Relaxed structures from a DFT study of these cases:
- an N dangling bond (backed by three Si) with added H near the interface of Si3N4 on Si(111)
- an N dangling bond (backed by three Si) near the interface of Si3N4 on Si(111)

They can include metastable forms and reference structures, such as a clean host or a free molecule. Learned potentials proposed many of the starting structures, and made any amorphous part.

A periodic cell (H26N83Si172, charge -1), relaxed in r2SCAN:
281
Lattice="11.5491 0 0 0 13.3358 0 -0.9832 0.6514 26.3475" pbc="T T T"
Si 11.117 6.653 0.443
Si 7.411 6.483 0.456
Si 1.613 3.384 0.649
Si 3.563 6.827 0.648
Si 1.818 10.133 0.649
Si 11.253 0.306 0.708
Si 5.284 3.559 0.726
Si 5.684 10.178 0.715
Si 3.511 0.185 0.773
Si 9.329 10.219 0.917
Si 9.331 3.362 1.04
Si 7.513 0.151 1.122
Si 11.322 8.975 1.216
Si 1.587 5.669 1.286
Si 7.48 8.834 1.383
Si 3.698 9.041 1.46
Si 1.594 12.367 1.463
Si 5.479 12.385 1.538
Si 3.503 2.359 1.642
Si 7.256 2.432 1.621
Si 9.306 5.648 1.605
Si 5.441 5.719 1.558
Si 11.303 2.376 1.772
Si 9.458 12.403 1.785
Si 1.644 5.671 3.729
Si 11.324 8.986 3.695
Si 3.64 9.021 3.819
Si 7.45 8.959 3.787
Si 1.637 12.369 3.842
Si 5.512 5.717 3.912
Si 9.344 5.694 3.939
Si 5.492 12.388 3.881
Si 3.57 2.361 3.966
Si 7.383 2.385 3.957
Si 11.291 2.347 4.068
Si 9.432 12.368 4.069
Si 1.685 7.893 4.553
Si 9.4 7.931 4.621
Si 3.576 11.246 4.603
Si 7.426 11.226 4.595
Si 5.492 1.253 4.74
Si 3.56 4.599 4.658
Si 7.417 4.595 4.726
Si 11.295 4.599 4.685
Si 5.529 7.93 4.684
Si 11.337 11.182 4.67
Si 1.669 1.223 4.758
Si 9.32 1.27 4.774
Si 1.691 7.897 6.94
Si 3.594 11.255 6.949
Si 3.586 4.581 7.036
Si 11.284 4.587 7.041
Si 5.518 7.935 7.034
Si 9.38 7.923 6.983
Si -0.23 11.25 7.011
Si 7.416 11.257 6.972
Si 1.678 1.244 7.1
Si 5.517 1.26 7.08
Si 9.331 1.256 7.116
Si 7.442 4.593 7.066
Si 1.69 10.13 7.72
Si 9.357 10.157 7.708
Si -0.238 6.81 7.766
Si 3.601 6.792 7.804
Si 7.439 6.821 7.795
Si 5.5 10.167 7.799
Si 3.61 13.444 7.811
Si -0.265 13.487 7.848
Si 1.65 3.487 7.857
Si 5.529 3.488 7.869
Si 9.352 3.474 7.884
Si 7.405 13.46 7.888
Si 1.691 10.165 10.04
Si 9.358 10.162 10.029
Si -0.233 6.803 10.11
Si 7.419 6.812 10.14
Si 3.633 13.442 10.142
Si 1.644 3.5 10.23
Si 3.624 6.768 10.168
Si 5.5 10.173 10.163
Si -0.257 13.53 10.217
Si 5.568 3.487 10.25
Si 9.345 3.459 10.256
Si 7.401 13.462 10.276
Si -0.249 9.061 10.719
Si 3.608 2.34 10.838
Si 3.56 9.008 10.828
Si 7.453 9.05 10.832
Si 9.357 5.723 10.877
Si 9.373 12.344 10.891
Si 1.692 12.378 10.881
Si 1.68 5.739 11.012
Si -0.278 2.422 11.125
Si 5.546 5.703 11.096
Si 5.474 12.342 11.129
Si 7.444 2.33 11.175
Si -0.269 9.072 13.006
Si 3.597 2.34 13.132
Si 3.48 9.034 13.136
Si 7.41 9.072 13.148
Si 9.356 5.803 13.194
Si 9.384 12.329 13.21
Si 1.672 12.444 13.213
Si 1.768 5.802 13.399
Si 5.585 5.716 13.53
Si 7.468 2.299 13.647
Si -0.297 2.564 13.555
Si 5.403 12.309 13.567
Si 9.374 8.044 13.886
Si -0.194 11.243 13.891
Si 1.659 1.354 14.038
Si 5.443 8.067 13.96
Si 7.452 11.233 14.028
Si 3.628 4.473 14.082
Si 1.535 8.057 14.082
Si -0.256 5.032 14.212
Si 3.388 11.111 14.16
Si 9.536 1.058 14.287
Si 5.307 1.21 14.343
Si 7.622 4.663 14.326
H 7.646 11.017 15.495
N 9.691 8.231 15.603
N 5.4 8.648 15.585
N 0.162 11.215 15.627
N 1.946 1.446 15.745
N 3.499 3.889 15.688
H 7.07 2.192 15.765
N -0.553 5.88 15.821
N 1.046 8.424 15.802
N 3.006 10.426 15.786
N 9.857 13.569 15.838
N 8.049 4.866 16.022
H 9.367 9.118 15.978
N 4.764 1.246 16.07
H 6.119 8.259 16.192
Si 3.323 2.255 16.321
Si -0.414 7.621 16.333
Si 1.344 10.1 16.33
H 1.501 0.797 16.402
H -0.369 3.196 16.635
Si 9.681 5.038 16.618
Si 4.334 9.557 16.573
Si -0.58 12.387 16.654
N 7.129 2.304 16.776
N 10.192 3.393 16.757
Si 7.059 3.99 17.243
N 7.059 13.045 17.23
Si 8.777 13.346 17.176
Si 3.987 4.426 17.275
Si 5.948 1.187 17.365
H 3.306 7.596 17.437
N 5.591 4.675 17.482
H 8.215 7.912 17.546
N 5.246 10.643 17.527
H 3.422 12.582 17.486
H 1.973 5.506 17.696
N 3.712 8.479 17.739
N 9.669 11.892 17.651
N 0.62 13.073 17.732
N 3.23 2.899 17.894
N 2.924 5.571 18.042
N 1.008 10.408 18.023
Si 6.626 11.541 18.004
N 9.556 5.823 18.15
N 10.869 8.157 18.067
H 0.252 0.558 18.209
Si 9.573 2.728 18.207
N 9.371 1.051 18.395
Si 9.29 7.455 18.417
N 3.18 12.225 18.405
N 7.836 10.383 18.546
N 8.12 3.634 18.618
Si 1.536 11.959 18.71
H 10.012 5.353 18.924
N 5.149 1.497 18.997
H 0.064 3.617 19.031
Si 4.434 11.216 18.973
Si 0.144 9.334 19.073
Si 9.261 11.206 19.142
N -0.646 2.949 19.303
Si 4.411 8.374 19.286
N 6.118 8.141 19.406
N 5.823 12.136 19.401
H 7.34 1.075 19.507
Si 3.75 2.58 19.455
Si 7.339 9.282 19.708
Si 3.069 5.614 19.76
Si 8.699 0.671 19.919
H 1.551 2.039 19.934
N 8.48 7.791 20.002
N 10.377 10.16 20.016
N 4.109 9.89 20.05
Si 7.734 4.168 20.166
N 3.705 7.155 20.202
Si 5.592 13.645 20.153
N 4.051 4.183 20.263
N 6.574 5.42 20.296
N 8.618 12.336 20.297
N 1.269 9.007 20.357
N 1.517 11.965 20.44
N 2.405 2.014 20.489
N 1.518 6.101 20.516
Si 6.83 7.019 20.479
H 9.087 7.88 20.824
Si 10.365 3.183 20.894
N 9.211 4.487 20.943
Si 2.205 7.665 20.972
N 9.196 1.824 21.117
N 6.726 3.206 21.219
Si 5.479 4.415 21.234
N 7.249 9.97 21.249
N 4.335 13.262 21.273
Si 1.49 10.447 21.398
N 6.671 0.594 21.549
H 5.239 11.314 21.488
Si 2.753 12.622 21.586
N 0.196 3.912 21.666
Si 7.784 11.609 21.75
Si 0.526 5.546 21.753
Si 10.277 10.127 21.802
Si 4.304 10.278 21.755
Si 7.645 1.966 21.96
Si 2.102 2.028 22.218
N 6.604 7.356 22.158
N 2.873 11.005 22.274
N 10.612 6.283 22.401
Si 9.411 5.028 22.525
N 0.243 10.367 22.538
N 2.459 7.967 22.56
Si 6.673 8.971 22.582
N 9.188 11.225 22.609
Si 5.518 13.169 22.569
N 9.599 8.752 22.78
N 2.358 13.725 22.792
N 5.182 5.005 22.873
N 5.113 9.502 23.044
N 6.591 11.946 23.103
N 3.419 2.714 23.221
N 0.732 2.206 23.265
H 2.254 5.095 23.314
N 8.014 5.439 23.331
N 1.319 5.507 23.383
Si 6.45 6.116 23.387
Si 0.245 3.837 23.586
N 10.058 3.798 23.562
Si 10.39 7.466 23.638
N 7.885 1.948 23.653
Si 8.942 9.994 23.815
Si 1.759 7.323 23.883
N 4.988 0.598 24.015
Si 3.317 1.107 24.023
Si 4.449 3.857 24.012
N 7.335 9.555 24.119
Si 5.966 10.644 24.082
Si 0.231 9.869 24.2
N 0.288 8.118 24.291
Si 6.415 1.543 24.545
Si 9.202 2.728 24.597
Si 0.644 1.855 24.936
N 5.673 3.003 24.873
H 3.706 7.717 24.936
N 10.224 10.244 24.92
Si 8.315 5.646 25.005
H 2.157 10.99 24.988
N 9.623 6.824 25.122
H 6.364 3.67 25.214
N 6.704 6.433 25.158
H 10.233 11.207 25.239
H 4.925 12.226 25.216
N 10.403 1.513 25.348
N 0.662 3.556 25.339
N 2.802 7.375 25.254
N 1.223 10.721 25.276
N 2.205 1.06 25.396
N 3.885 4.644 25.416
H 3.366 5.519 25.361
N 5.04 11.223 25.378
N 8.499 4.01 25.646
H 7.684 13.297 25.571
N 7.108 0.75 25.842
H 8.139 11.276 25.837

A periodic cell (H26N83Si172, charge +1), relaxed in r2SCAN:
281
Lattice="11.5491 0 0 0 13.3358 0 -0.9832 0.6514 26.3475" pbc="T T T"
Si 1.611 3.392 0.504
Si 7.419 6.509 0.462
Si 11.134 6.697 0.458
Si 3.598 6.927 0.579
Si 11.227 0.314 0.74
Si 5.27 3.605 0.719
Si 1.773 10.191 0.658
Si 3.494 0.192 0.784
Si 5.659 10.203 0.751
Si 9.304 10.242 0.929
Si 9.341 3.389 1.009
Si 7.493 0.19 1.158
Si 1.629 5.693 1.184
Si 11.305 9.008 1.271
Si 7.461 8.857 1.4
Si 5.432 5.768 1.533
Si 3.66 9.099 1.471
Si 1.574 12.401 1.501
Si 3.481 2.388 1.585
Si 7.255 2.483 1.616
Si 9.319 5.673 1.59
Si 5.466 12.412 1.561
Si 11.322 2.415 1.726
Si 9.434 12.423 1.81
Si 1.665 5.697 3.67
Si 11.321 9.021 3.724
Si 7.446 8.986 3.802
Si 3.628 9.059 3.828
Si 3.557 2.395 3.927
Si 9.353 5.719 3.931
Si 5.51 5.755 3.895
Si 1.632 12.402 3.872
Si 5.486 12.418 3.9
Si 7.386 2.426 3.952
Si 11.306 2.386 4.034
Si 9.426 12.395 4.089
Si 1.686 7.909 4.542
Si 3.563 4.628 4.636
Si 9.396 7.954 4.624
Si 3.571 11.278 4.619
Si 7.421 11.253 4.607
Si 5.485 1.294 4.719
Si 7.417 4.634 4.715
Si 11.315 4.634 4.657
Si 5.52 7.96 4.682
Si 11.332 11.215 4.691
Si 1.67 1.262 4.753
Si 9.329 1.31 4.754
Si 1.692 7.912 6.936
Si -0.254 4.612 7.022
Si 3.589 4.606 7.022
Si 9.381 7.942 6.988
Si 5.516 7.958 7.034
Si -0.231 11.272 7.029
Si 3.593 11.279 6.963
Si 7.415 11.28 6.981
Si 1.68 1.274 7.097
Si 5.514 1.292 7.065
Si 9.339 1.286 7.102
Si 7.445 4.622 7.059
Si 1.691 10.145 7.721
Si 9.354 10.175 7.714
Si -0.235 6.828 7.764
Si 3.603 6.812 7.803
Si 7.438 6.845 7.795
Si 5.5 10.188 7.803
Si -0.262 13.514 7.844
Si 3.613 13.473 7.804
Si 1.656 3.514 7.85
Si 5.532 3.516 7.86
Si 9.359 3.503 7.867
Si 7.407 13.491 7.869
Si 1.693 10.178 10.043
Si 9.355 10.174 10.035
Si -0.227 6.814 10.111
Si 7.422 6.83 10.144
Si 3.637 13.464 10.136
Si 1.652 3.519 10.226
Si 5.573 3.509 10.245
Si 9.35 3.479 10.244
Si 3.63 6.784 10.171
Si 5.502 10.188 10.165
Si -0.252 13.549 10.214
Si 7.404 13.484 10.262
Si -0.249 9.073 10.716
Si 3.616 2.36 10.833
Si 3.563 9.024 10.831
Si 7.45 9.064 10.843
Si 9.36 5.739 10.875
Si 1.698 12.394 10.874
Si 9.375 12.362 10.878
Si 1.689 5.752 11.013
Si -0.273 2.442 11.113
Si 5.554 5.72 11.102
Si 5.479 12.36 11.114
Si 7.449 2.349 11.163
Si -0.27 9.075 13.003
Si 3.613 2.352 13.13
Si 3.488 9.044 13.142
Si 9.362 5.809 13.195
Si 7.405 9.08 13.163
Si 9.389 12.339 13.197
Si 1.684 12.453 13.209
Si 1.787 5.803 13.404
Si -0.286 2.574 13.543
Si 5.602 5.727 13.545
Si 7.476 2.308 13.64
Si 5.413 12.316 13.554
Si 9.37 8.049 13.886
Si -0.187 11.251 13.872
Si 1.672 1.367 14.027
Si 5.44 8.076 13.988
Si 7.46 11.245 14.026
Si 3.653 4.477 14.095
Si 1.542 8.06 14.068
Si -0.243 5.036 14.2
Si 3.401 11.122 14.165
Si 9.545 1.07 14.267
Si 5.322 1.208 14.334
Si 7.641 4.658 14.338
H 7.642 11.041 15.499
N 9.684 8.228 15.611
N 5.374 8.643 15.627
N 0.166 11.223 15.615
N 1.957 1.462 15.74
N 3.552 3.878 15.705
H 7.088 2.16 15.785
N -0.536 5.884 15.822
N 1.053 8.433 15.799
N 3.015 10.45 15.813
N 9.864 13.589 15.83
N 8.092 4.821 16.042
H 9.389 9.132 15.971
N 4.782 1.221 16.075
H 6.1 8.255 16.227
Si 3.35 2.239 16.315
Si -0.407 7.62 16.306
Si 1.342 10.11 16.311
H 1.542 0.781 16.378
H -0.288 3.196 16.633
Si 9.722 5.025 16.63
Si 4.309 9.551 16.608
Si -0.568 12.406 16.629
N 7.161 2.253 16.799
N 10.289 3.407 16.829
Si 8.783 13.365 17.165
Si 7.113 3.944 17.264
Si 4.042 4.389 17.292
N 7.06 13.012 17.272
Si 5.957 1.152 17.368
N 5.644 4.621 17.545
H 3.218 7.639 17.528
H 3.522 12.429 17.544
H 8.213 7.893 17.583
N 9.684 11.906 17.628
H 2.006 5.431 17.683
N 5.24 10.556 17.651
N 0.656 13.064 17.717
N 3.671 8.508 17.806
N 3.28 2.858 17.903
N 1.012 10.409 18.018
Si 6.631 11.494 18.011
N 2.945 5.518 18.057
N 10.874 8.152 18.056
H 0.321 0.571 18.178
N 9.579 5.805 18.172
Si 9.67 2.73 18.258
N 9.424 1.054 18.388
Si 9.321 7.431 18.412
N 7.874 10.355 18.517
N 3.233 12.162 18.482
N 8.186 3.599 18.641
Si 1.562 11.952 18.693
H 10.093 5.361 18.925
N 5.165 1.416 19.037
Si 0.113 9.345 19.033
H 0.178 3.531 19.136
Si 4.45 11.139 19.121
Si 9.275 11.225 19.105
Si 4.455 8.356 19.304
N -0.576 2.914 19.412
N 6.154 8.083 19.374
H 7.375 1.097 19.54
Si 3.773 2.535 19.463
N 5.895 12.026 19.477
Si 7.401 9.199 19.614
Si 3.086 5.564 19.764
Si 8.748 0.686 19.893
H 1.629 1.76 19.919
N 8.504 7.791 20.033
N 10.354 10.164 19.991
Si 7.789 4.122 20.182
N 3.723 7.117 20.169
Si 5.629 13.549 20.161
N 4.071 4.141 20.289
N 6.629 5.375 20.342
N 4.187 9.814 20.273
N 8.641 12.35 20.254
N 1.206 9.02 20.357
N 1.533 11.99 20.429
N 2.444 1.954 20.497
N 1.526 6.112 20.539
Si 6.844 6.982 20.491
Si 2.204 7.687 20.834
N 9.271 4.489 20.949
H 9.104 7.895 20.862
H 6.063 10.278 20.904
Si 10.405 3.161 20.991
N 9.222 1.796 21.146
N 6.749 3.137 21.22
Si 5.509 4.367 21.245
N 7.028 10.007 21.171
N 4.41 13.017 21.281
Si 1.365 10.518 21.364
Si 2.792 12.538 21.608
N 6.751 13.781 21.576
Si 7.713 11.799 21.718
N 0.336 3.925 21.787
Si 10.206 10.152 21.762
Si 0.644 5.589 21.901
Si 7.67 1.909 21.971
Si 3.749 9.632 22.057
Si 2.082 1.956 22.213
N 6.544 7.347 22.154
N 2.76 10.951 22.319
N 2.717 8.255 22.386
Si 9.426 5.031 22.529
N 10.678 6.237 22.488
N 0.137 10.495 22.502
N 9.049 11.182 22.537
Si 6.585 8.94 22.618
Si 5.495 13.137 22.609
N 9.582 8.745 22.728
N 2.447 13.675 22.78
N 5.192 4.976 22.872
N 5.061 9.522 23.093
N 6.483 11.86 23.059
N 0.61 1.925 23.191
N 3.338 2.705 23.248
H 2.552 5.467 23.164
N 8.052 5.494 23.326
N 1.639 5.897 23.303
N 9.969 3.632 23.427
Si 6.457 6.09 23.405
Si 0.116 3.533 23.499
Si 10.458 7.504 23.629
N 7.839 1.897 23.667
Si 1.944 7.557 23.788
Si 8.883 9.968 23.772
N 4.987 0.623 24.007
Si 3.307 1.093 24.041
Si 4.392 3.86 24.015
N 0.398 8.249 24.102
N 7.282 9.533 24.099
Si 5.912 10.637 24.115
Si 0.183 9.99 24.165
Si 6.382 1.56 24.576
Si 9.145 2.679 24.602
Si 0.597 1.711 24.905
N 5.625 3.016 24.877
N 10.156 10.229 24.864
Si 8.356 5.704 25.011
H 3.884 7.963 24.969
H 2.036 11.201 24.982
N 9.673 6.894 25.11
N 0.651 3.488 25.169
H 6.292 3.699 25.231
N 6.726 6.449 25.154
N 2.935 7.669 25.178
H 3.308 5.538 25.336
N 1.129 10.852 25.265
H 10.117 11.134 25.316
H 4.955 12.252 25.264
N 2.176 0.998 25.389
N 10.361 1.471 25.354
N 3.861 4.691 25.399
N 5.01 11.242 25.399
N 8.541 4.038 25.604
H 7.69 13.35 25.611
H 8.12 11.284 25.838
N 7.081 0.78 25.871

A periodic cell (H26N83Si172, charge +1), relaxed in r2SCAN:
281
Lattice="11.5491 0 0 0 13.3358 0 -0.9832 0.6514 26.3475" pbc="T T T"
Si 1.61 3.382 0.501
Si 7.422 6.507 0.464
Si 11.136 6.683 0.474
Si 3.604 6.914 0.6
Si 11.224 0.306 0.734
Si 5.274 3.592 0.717
Si 1.783 10.18 0.665
Si 5.68 10.206 0.729
Si 3.494 0.183 0.776
Si 9.317 10.234 0.93
Si 9.342 3.381 1.003
Si 7.492 0.179 1.151
Si 1.631 5.68 1.194
Si 11.314 8.997 1.276
Si 7.47 8.853 1.393
Si 5.441 5.754 1.54
Si 3.679 9.096 1.466
Si 1.574 12.394 1.497
Si 3.481 2.378 1.58
Si 7.259 2.472 1.611
Si 9.317 5.662 1.596
Si 5.465 12.406 1.556
Si 11.322 2.406 1.723
Si 9.434 12.417 1.807
Si 1.665 5.689 3.676
Si 11.323 9.015 3.726
Si 7.447 8.983 3.797
Si 3.635 9.055 3.824
Si 3.555 2.388 3.923
Si 7.385 2.42 3.949
Si 5.511 5.747 3.899
Si 9.351 5.713 3.935
Si 1.631 12.396 3.87
Si 5.485 12.411 3.896
Si 11.304 2.381 4.031
Si 9.425 12.391 4.087
Si 1.69 7.905 4.539
Si 3.563 4.62 4.637
Si 9.396 7.95 4.623
Si 7.42 11.249 4.605
Si 3.571 11.273 4.618
Si 5.483 1.288 4.715
Si 7.416 4.626 4.719
Si 11.313 4.628 4.658
Si 5.523 7.956 4.681
Si 11.331 11.211 4.69
Si 1.668 1.256 4.751
Si 9.328 1.305 4.752
Si 1.693 7.91 6.933
Si -0.257 4.609 7.023
Si 3.587 4.602 7.022
Si 9.379 7.941 6.987
Si 5.516 7.957 7.032
Si -0.235 11.27 7.029
Si 3.591 11.276 6.961
Si 7.413 11.278 6.979
Si 1.677 1.271 7.095
Si 5.512 1.289 7.062
Si 9.336 1.284 7.1
Si 7.442 4.619 7.061
Si 1.688 10.144 7.719
Si 9.351 10.174 7.716
Si 1.653 3.511 7.849
Si -0.236 6.827 7.759
Si 3.603 6.81 7.8
Si 7.436 6.844 7.795
Si 5.498 10.186 7.802
Si -0.266 13.513 7.843
Si 3.61 13.471 7.803
Si 5.529 3.512 7.86
Si 9.357 3.5 7.868
Si 7.404 13.489 7.868
Si 1.688 10.179 10.041
Si 9.349 10.175 10.039
Si -0.231 6.817 10.106
Si 7.42 6.831 10.143
Si 3.632 13.464 10.134
Si 1.646 3.519 10.224
Si 5.568 3.509 10.244
Si 9.345 3.48 10.243
Si 3.628 6.785 10.167
Si 5.499 10.189 10.165
Si -0.258 13.55 10.212
Si 7.399 13.485 10.261
Si -0.253 9.075 10.715
Si 3.609 2.361 10.831
Si 3.559 9.025 10.828
Si 7.444 9.064 10.849
Si 9.358 5.74 10.872
Si 1.692 12.396 10.87
Si 9.369 12.364 10.88
Si 1.685 5.755 11.006
Si -0.279 2.443 11.113
Si 5.551 5.721 11.098
Si 5.474 12.362 11.114
Si 7.444 2.35 11.163
Si -0.276 9.081 13.002
Si 3.603 2.358 13.127
Si 3.482 9.047 13.138
Si 9.361 5.811 13.192
Si 7.398 9.081 13.172
Si 9.378 12.345 13.201
Si 1.671 12.461 13.205
Si 1.78 5.808 13.395
Si -0.295 2.575 13.544
Si 5.6 5.729 13.539
Si 7.468 2.313 13.639
Si 5.405 12.324 13.554
Si 9.368 8.05 13.886
Si -0.199 11.258 13.871
Si 1.664 1.373 14.028
Si 5.43 8.074 13.99
Si 7.45 11.248 14.029
Si 3.646 4.487 14.084
Si 1.537 8.065 14.066
Si -0.245 5.035 14.197
Si 3.389 11.13 14.151
Si 9.535 1.074 14.275
Si 5.312 1.22 14.331
Si 7.64 4.664 14.336
H 7.63 11.041 15.503
N 9.69 8.224 15.609
N 5.338 8.614 15.639
N 0.15 11.231 15.617
N 1.946 1.476 15.74
N 3.537 3.898 15.695
H 7.094 2.171 15.784
N -0.532 5.874 15.822
N 1.052 8.435 15.802
N 3 10.463 15.804
N 9.856 13.599 15.843
N 8.094 4.827 16.039
H 9.388 9.123 15.977
N 4.768 1.241 16.069
H 6.044 8.206 16.248
Si 3.336 2.262 16.312
Si -0.406 7.612 16.308
Si 1.327 10.117 16.304
H 1.516 0.811 16.387
H -0.305 3.168 16.644
Si 9.725 5.013 16.63
Si 4.299 9.578 16.593
Si -0.586 12.41 16.634
N 7.15 2.27 16.798
N 10.275 3.389 16.839
N 7.059 13.03 17.241
Si 8.776 13.377 17.177
Si 7.104 3.961 17.261
Si 4.031 4.416 17.279
Si 5.944 1.169 17.359
N 5.635 4.646 17.524
H 3.443 12.451 17.477
H 3.146 7.731 17.555
H 8.215 7.876 17.561
N 5.242 10.604 17.604
N 9.674 11.913 17.647
H 2.002 5.464 17.681
N 0.627 13.078 17.726
N 3.649 8.575 17.828
N 3.256 2.895 17.895
N 0.999 10.417 18.012
Si 6.652 11.513 17.991
N 2.943 5.556 18.051
N -0.675 8.148 18.058
H 0.275 0.574 18.194
N 9.593 5.8 18.165
Si 9.646 2.722 18.273
N 9.39 1.048 18.423
Si 9.312 7.424 18.406
N 3.192 12.197 18.43
N 7.868 10.357 18.523
N 8.172 3.612 18.64
Si 1.531 11.962 18.688
H 10.108 5.362 18.921
N 5.138 1.446 19.013
Si 0.115 9.344 19.029
Si 4.458 11.246 19.031
H 0.154 3.527 19.145
Si 9.265 11.22 19.122
Si 4.48 8.339 19.277
N -0.592 2.9 19.421
N 6.163 8.102 19.364
N 5.891 12.086 19.427
H 7.335 1.059 19.528
Si 3.763 2.561 19.45
Si 7.398 9.234 19.665
Si 3.086 5.579 19.759
Si 8.702 0.667 19.93
H 1.624 1.785 19.911
N 8.506 7.774 20.014
N 10.367 10.157 20.002
Si 7.79 4.166 20.175
N 3.719 7.145 20.168
Si 5.614 13.598 20.155
N 4.064 4.166 20.282
N 6.611 5.408 20.301
N 1.252 9.034 20.339
N 4.308 9.868 20.281
N 8.599 12.324 20.294
N 1.539 11.977 20.425
N 2.442 1.966 20.49
Si 6.855 7.001 20.485
N 1.532 6.116 20.553
H 5.279 10.04 20.624
Si 2.203 7.686 20.848
H 9.108 7.87 20.84
N 9.281 4.513 20.939
Si 10.382 3.156 20.996
N 9.18 1.809 21.148
N 6.769 3.221 21.234
Si 5.508 4.405 21.235
N 7.136 9.945 21.195
N 4.395 12.956 21.246
Si 1.352 10.516 21.362
N 6.607 0.624 21.561
Si 2.791 12.533 21.604
Si 7.735 11.568 21.702
N 0.337 3.909 21.783
Si 10.215 10.101 21.78
Si 0.652 5.568 21.91
Si 7.626 1.953 21.975
N 6.532 7.356 22.148
Si 2.076 1.959 22.206
Si 3.697 9.615 22.21
N 2.734 10.947 22.332
N 2.705 8.229 22.419
Si 9.423 5.031 22.529
N 10.697 6.214 22.512
N 0.152 10.435 22.513
Si 6.614 8.967 22.571
N 9.109 11.16 22.577
Si 5.498 13.142 22.568
N 9.603 8.703 22.754
N 2.44 13.674 22.765
N 5.183 4.992 22.872
N 6.525 11.881 23.004
N 5.083 9.54 23.1
N 0.603 1.913 23.188
N 3.337 2.696 23.242
H 2.571 5.441 23.16
N 8.052 5.505 23.324
N 1.655 5.863 23.309
N 9.957 3.616 23.411
Si 6.455 6.106 23.401
Si 0.105 3.519 23.495
N 7.824 1.897 23.668
Si 10.468 7.473 23.656
Si 1.941 7.508 23.826
Si 8.912 9.934 23.792
Si 3.305 1.079 24.03
Si 4.393 3.853 24.007
N 4.973 13.918 23.999
N 0.409 8.21 24.141
N 7.296 9.539 24.087
Si 5.959 10.667 24.097
Si 0.198 9.953 24.184
Si 6.367 1.533 24.562
Si 9.131 2.667 24.593
Si 0.591 1.7 24.901
N 5.614 2.993 24.865
N 10.178 10.188 24.894
Si 8.349 5.698 25.012
H 3.912 7.865 24.988
H 2.035 11.214 24.983
N 9.674 6.874 25.13
N 0.64 3.479 25.166
H 6.292 3.667 25.218
N 6.724 6.451 25.155
N 2.944 7.638 25.198
H 4.96 12.267 25.24
N 10.353 1.462 25.35
H 3.301 5.517 25.342
N 1.143 10.833 25.27
H 10.138 11.105 25.322
N 2.17 0.986 25.38
N 3.864 4.678 25.399
N 5.05 11.26 25.383
N 8.537 4.031 25.598
H 7.687 13.336 25.605
H 8.141 11.277 25.837
N 7.069 0.759 25.861
